Relaxed crystal structures

PrSc15Mo8O48 (Fmm2), relaxed in r2SCANh:
{"group": "Fmm2", "cell": {"a": 13.443, "b": 13.493, "c": 18.726}, "sites": [["Pr", "4a", 0, 0, 0], ["Sc", "4a", 0, 0, 0.1717], ["Sc", "4a", 0, 0, 0.4987], ["Sc", "4a", 0, 0, 0.664], ["Sc", "8b", 0.25, 0.25, 0.1666], ["Sc", "8b", 0.25, 0.25, 0.4998], ["Sc", "8c", 0, 0.2431, 0.4157], ["Sc", "8c", 0, 0.2477, 0.75], ["Sc", "8d", 0.248, 0, 0.416], ["Sc", "8d", 0.2478, 0, 0.7497], ["Mo", "4a", 0, 0, 0.3331], ["Mo", "4a", 0, 0, 0.8279], ["Mo", "8b", 0.25, 0.25, 0.3328], ["Mo", "8c", 0, 0.2467, 0.5842], ["Mo", "8d", 0.2481, 0, 0.5847], ["O", "8c", 0, 0.1423, 0.3311], ["O", "8c", 0, 0.1443, 0.8322], ["O", "8c", 0, 0.1509, 0.5075], ["O", "8c", 0, 0.1536, 0.6593], ["O", "8c", 0, 0.1572, 0.1583], ["O", "8c", 0, 0.168, 0.005], ["O", "8d", 0.0943, 0, 0.4092], ["O", "8d", 0.094, 0, 0.7514], ["O", "8d", 0.0957, 0, 0.2588], ["O", "8d", 0.0994, 0, 0.8974], ["O", "8d", 0.107, 0, 0.5814], ["O", "8d", 0.1118, 0, 0.0957], ["O", "16e", 0.1436, 0.2487, 0.5832], ["O", "16e", 0.1554, 0.2499, 0.2569], ["O", "16e", 0.1556, 0.2482, 0.4091], ["O", "16e", 0.2442, 0.0936, 0.0069], ["O", "16e", 0.2449, 0.0953, 0.6598], ["O", "16e", 0.2497, 0.1072, 0.3325]]}

Sc16Mo7TeO48 (Fmmm), relaxed in r2SCANh:
{"group": "Fmmm", "cell": {"a": 13.399, "b": 13.401, "c": 18.612}, "sites": [["Sc", "8i", 0, 0, 0.1658], ["Sc", "8i", 0, 0, 0.3312], ["Sc", "16j", 0.25, 0.25, 0.1666], ["Sc", "16m", 0, 0.2492, 0.4169], ["Sc", "16n", 0.2498, 0, 0.4164], ["Mo", "4a", 0, 0, 0], ["Mo", "8c", 0, 0.25, 0.25], ["Mo", "8d", 0.25, 0, 0.25], ["Mo", "8e", 0.25, 0.25, 0], ["Te", "4b", 0, 0, 0.5], ["O", "8g", 0.1439, 0, 0], ["O", "8g", 0.3565, 0, 0], ["O", "16k", 0.25, 0.1435, 0.25], ["O", "16m", 0, 0.0945, 0.4228], ["O", "16m", 0, 0.0949, 0.076], ["O", "16m", 0, 0.1065, 0.2493], ["O", "16n", 0.1553, 0, 0.1736], ["O", "16n", 0.1554, 0, 0.326], ["O", "16o", 0.1064, 0.2507, 0], ["O", "32p", 0.0946, 0.2494, 0.3262], ["O", "32p", 0.2493, 0.1554, 0.0763]]}

Sc16Mo7PoO48 (Fmmm), relaxed in r2SCANh:
{"group": "Fmmm", "cell": {"a": 13.428, "b": 13.433, "c": 18.669}, "sites": [["Sc", "8i", 0, 0, 0.1655], ["Sc", "8i", 0, 0, 0.329], ["Sc", "16j", 0.25, 0.25, 0.1667], ["Sc", "16m", 0, 0.2493, 0.0835], ["Sc", "16n", 0.2478, 0, 0.0842], ["Mo", "4a", 0, 0, 0], ["Mo", "8c", 0, 0.25, 0.25], ["Mo", "8d", 0.25, 0, 0.25], ["Mo", "8e", 0.25, 0.25, 0], ["Po", "4b", 0, 0, 0.5], ["O", "8g", 0.1427, 0, 0], ["O", "8g", 0.3497, 0, 0], ["O", "16k", 0.25, 0.1435, 0.25], ["O", "16m", 0, 0.0945, 0.076], ["O", "16m", 0, 0.0972, 0.4177], ["O", "16m", 0, 0.1066, 0.2485], ["O", "16n", 0.1547, 0, 0.1742], ["O", "16n", 0.1563, 0, 0.326], ["O", "16o", 0.1062, 0.2522, 0], ["O", "32p", 0.0946, 0.2497, 0.3258], ["O", "32p", 0.248, 0.1556, 0.0762]]}

Sc16Mo7SeO48 (Fmmm), relaxed in r2SCANh:
{"group": "Fmmm", "cell": {"a": 13.361, "b": 13.361, "c": 18.553}, "sites": [["Sc", "8i", 0, 0, 0.1661], ["Sc", "8i", 0, 0, 0.3341], ["Sc", "16j", 0.25, 0.25, 0.1665], ["Sc", "16m", 0, 0.2474, 0.4175], ["Sc", "16n", 0.2468, 0, 0.4169], ["Mo", "4a", 0, 0, 0], ["Mo", "8c", 0, 0.25, 0.25], ["Mo", "8d", 0.25, 0, 0.25], ["Mo", "8e", 0.25, 0.25, 0], ["Se", "4b", 0, 0, 0.5], ["O", "8g", 0.1453, 0, 0], ["O", "8g", 0.3641, 0, 0], ["O", "16k", 0.25, 0.1436, 0.25], ["O", "16m", 0, 0.0907, 0.4282], ["O", "16m", 0, 0.0954, 0.076], ["O", "16m", 0, 0.1064, 0.25], ["O", "16n", 0.1543, 0, 0.3258], ["O", "16n", 0.1561, 0, 0.173], ["O", "16o", 0.1065, 0.2494, 0], ["O", "32p", 0.0946, 0.2489, 0.3267], ["O", "32p", 0.2495, 0.1552, 0.4237]]}

BiSc15Mo8O48 (Fmm2), relaxed in r2SCANh:
{"group": "Fmm2", "cell": {"a": 13.444, "b": 13.466, "c": 18.706}, "sites": [["Bi", "4a", 0, 0, 0], ["Sc", "4a", 0, 0, 0.1659], ["Sc", "4a", 0, 0, 0.4933], ["Sc", "4a", 0, 0, 0.6625], ["Sc", "8b", 0.25, 0.25, 0.1624], ["Sc", "8b", 0.25, 0.25, 0.4957], ["Sc", "8c", 0, 0.2445, 0.4119], ["Sc", "8c", 0, 0.2471, 0.7463], ["Sc", "8d", 0.2467, 0, 0.7457], ["Sc", "8d", 0.2476, 0, 0.412], ["Mo", "4a", 0, 0, 0.3278], ["Mo", "4a", 0, 0, 0.827], ["Mo", "8b", 0.25, 0.25, 0.3289], ["Mo", "8c", 0, 0.2478, 0.5805], ["Mo", "8d", 0.2453, 0, 0.5798], ["O", "8c", 0, 0.1427, 0.3275], ["O", "8c", 0, 0.1444, 0.8285], ["O", "8c", 0, 0.1516, 0.5033], ["O", "8c", 0, 0.1534, 0.655], ["O", "8c", 0, 0.1573, 0.1549], ["O", "8c", 0, 0.1652, 0.0014], ["O", "8d", 0.0944, 0, 0.4052], ["O", "8d", 0.0945, 0, 0.7475], ["O", "8d", 0.0957, 0, 0.2544], ["O", "8d", 0.0991, 0, 0.895], ["O", "8d", 0.1072, 0, 0.5775], ["O", "8d", 0.108, 0, 0.0879], ["O", "16e", 0.1436, 0.2488, 0.5791], ["O", "16e", 0.1556, 0.2484, 0.4051], ["O", "16e", 0.1555, 0.2496, 0.7527], ["O", "16e", 0.2456, 0.0938, 0.003], ["O", "16e", 0.2477, 0.0949, 0.6549], ["O", "16e", 0.2496, 0.107, 0.3285]]}

BiSc15Mo8O48 (Fmm2), relaxed in HSEsol:
{"group": "Fmm2", "cell": {"a": 13.353, "b": 13.375, "c": 18.578}, "sites": [["Bi", "4a", 0, 0, 0], ["Sc", "4a", 0, 0, 0.166], ["Sc", "4a", 0, 0, 0.4934], ["Sc", "4a", 0, 0, 0.6625], ["Sc", "8b", 0.25, 0.25, 0.1625], ["Sc", "8b", 0.25, 0.25, 0.4958], ["Sc", "8c", 0, 0.2445, 0.4119], ["Sc", "8c", 0, 0.2471, 0.7464], ["Sc", "8d", 0.2467, 0, 0.7458], ["Sc", "8d", 0.2476, 0, 0.4121], ["Mo", "4a", 0, 0, 0.3279], ["Mo", "4a", 0, 0, 0.827], ["Mo", "8b", 0.25, 0.25, 0.3289], ["Mo", "8c", 0, 0.2478, 0.5806], ["Mo", "8d", 0.2454, 0, 0.5799], ["O", "8c", 0, 0.1427, 0.3275], ["O", "8c", 0, 0.1445, 0.8287], ["O", "8c", 0, 0.1517, 0.5036], ["O", "8c", 0, 0.1535, 0.655], ["O", "8c", 0, 0.1574, 0.1549], ["O", "8c", 0, 0.1653, 0.0016], ["O", "8d", 0.0942, 0, 0.4051], ["O", "8d", 0.0943, 0, 0.7476], ["O", "8d", 0.0956, 0, 0.2546], ["O", "8d", 0.099, 0, 0.8949], ["O", "8d", 0.1072, 0, 0.5775], ["O", "8d", 0.108, 0, 0.0879], ["O", "16e", 0.1436, 0.2488, 0.5793], ["O", "16e", 0.1557, 0.2484, 0.4051], ["O", "16e", 0.1556, 0.2496, 0.7529], ["O", "16e", 0.2456, 0.0937, 0.0032], ["O", "16e", 0.2476, 0.0948, 0.6549], ["O", "16e", 0.2496, 0.107, 0.3287]]}

YSc15Mo8O48 (Fmm2), relaxed in r2SCANh:
{"group": "Fmm2", "cell": {"a": 13.427, "b": 13.448, "c": 18.659}, "sites": [["Y", "4a", 0, 0, 0], ["Sc", "4a", 0, 0, 0.1695], ["Sc", "4a", 0, 0, 0.4994], ["Sc", "4a", 0, 0, 0.6654], ["Sc", "8b", 0.25, 0.25, 0.1667], ["Sc", "8b", 0.25, 0.25, 0.5], ["Sc", "8c", 0, 0.2466, 0.4163], ["Sc", "8c", 0, 0.2489, 0.7501], ["Sc", "8d", 0.2488, 0, 0.4164], ["Sc", "8d", 0.2488, 0, 0.7499], ["Mo", "4a", 0, 0, 0.3333], ["Mo", "4a", 0, 0, 0.8305], ["Mo", "8b", 0.25, 0.25, 0.3331], ["Mo", "8c", 0, 0.2481, 0.5839], ["Mo", "8d", 0.2489, 0, 0.5842], ["O", "8c", 0, 0.1429, 0.3323], ["O", "8c", 0, 0.1439, 0.8328], ["O", "8c", 0, 0.153, 0.5074], ["O", "8c", 0, 0.1544, 0.6596], ["O", "8c", 0, 0.1563, 0.159], ["O", "8c", 0, 0.1619, 0.006], ["O", "8d", 0.0945, 0, 0.4095], ["O", "8d", 0.0943, 0, 0.7541], ["O", "8d", 0.0953, 0, 0.258], ["O", "8d", 0.0973, 0, 0.9032], ["O", "8d", 0.1067, 0, 0.5824], ["O", "8d", 0.1093, 0, 0.09], ["O", "16e", 0.1435, 0.2493, 0.5833], ["O", "16e", 0.1555, 0.2491, 0.4094], ["O", "16e", 0.1553, 0.2499, 0.257], ["O", "16e", 0.2473, 0.0942, 0.0071], ["O", "16e", 0.2472, 0.095, 0.6598], ["O", "16e", 0.2499, 0.1068, 0.333]]}

LaSc15Mo8O48 (Fmm2), relaxed in r2SCANh:
{"group": "Fmm2", "cell": {"a": 13.441, "b": 13.495, "c": 18.742}, "sites": [["La", "4a", 0, 0, 0], ["Sc", "4a", 0, 0, 0.1721], ["Sc", "4a", 0, 0, 0.4985], ["Sc", "4a", 0, 0, 0.6635], ["Sc", "8b", 0.25, 0.25, 0.1663], ["Sc", "8b", 0.25, 0.25, 0.4995], ["Sc", "8c", 0, 0.2428, 0.4154], ["Sc", "8c", 0, 0.2476, 0.7497], ["Sc", "8d", 0.248, 0, 0.4157], ["Sc", "8d", 0.2475, 0, 0.7494], ["Mo", "4a", 0, 0, 0.333], ["Mo", "4a", 0, 0, 0.8272], ["Mo", "8b", 0.25, 0.25, 0.3325], ["Mo", "8c", 0, 0.2466, 0.584], ["Mo", "8d", 0.2482, 0, 0.5846], ["O", "8c", 0, 0.1422, 0.3308], ["O", "8c", 0, 0.1444, 0.8317], ["O", "8c", 0, 0.1508, 0.5072], ["O", "8c", 0, 0.1536, 0.659], ["O", "8c", 0, 0.1572, 0.1579], ["O", "8c", 0, 0.1683, 0.0046], ["O", "8d", 0.0944, 0, 0.409], ["O", "8d", 0.094, 0, 0.7507], ["O", "8d", 0.0958, 0, 0.2588], ["O", "8d", 0.0991, 0, 0.8965], ["O", "8d", 0.1071, 0, 0.581], ["O", "8d", 0.1122, 0, 0.0966], ["O", "16e", 0.1436, 0.2487, 0.5828], ["O", "16e", 0.1554, 0.2498, 0.2566], ["O", "16e", 0.1556, 0.248, 0.4088], ["O", "16e", 0.2436, 0.0935, 0.0066], ["O", "16e", 0.2444, 0.0954, 0.6595], ["O", "16e", 0.2499, 0.1072, 0.3322]]}

Sc16WMo7O48 (Fmmm), relaxed in r2SCANh:
{"group": "Fmmm", "cell": {"a": 13.405, "b": 13.405, "c": 18.586}, "sites": [["Sc", "8i", 0, 0, 0.1671], ["Sc", "8i", 0, 0, 0.3335], ["Sc", "16j", 0.25, 0.25, 0.1667], ["Sc", "16m", 0, 0.2499, 0.0834], ["Sc", "16n", 0.2499, 0, 0.4166], ["W", "4a", 0, 0, 0], ["Mo", "4b", 0, 0, 0.5], ["Mo", "8c", 0, 0.25, 0.25], ["Mo", "8d", 0.25, 0, 0.25], ["Mo", "8e", 0.25, 0.25, 0], ["O", "8g", 0.1436, 0, 0], ["O", "8g", 0.3565, 0, 0], ["O", "16k", 0.25, 0.1435, 0.25], ["O", "16m", 0, 0.0949, 0.0766], ["O", "16m", 0, 0.0947, 0.4238], ["O", "16m", 0, 0.1065, 0.2501], ["O", "16n", 0.1554, 0, 0.1738], ["O", "16n", 0.1553, 0, 0.3263], ["O", "16o", 0.1065, 0.2499, 0], ["O", "32p", 0.0947, 0.25, 0.1738], ["O", "32p", 0.2499, 0.1553, 0.4237]]}
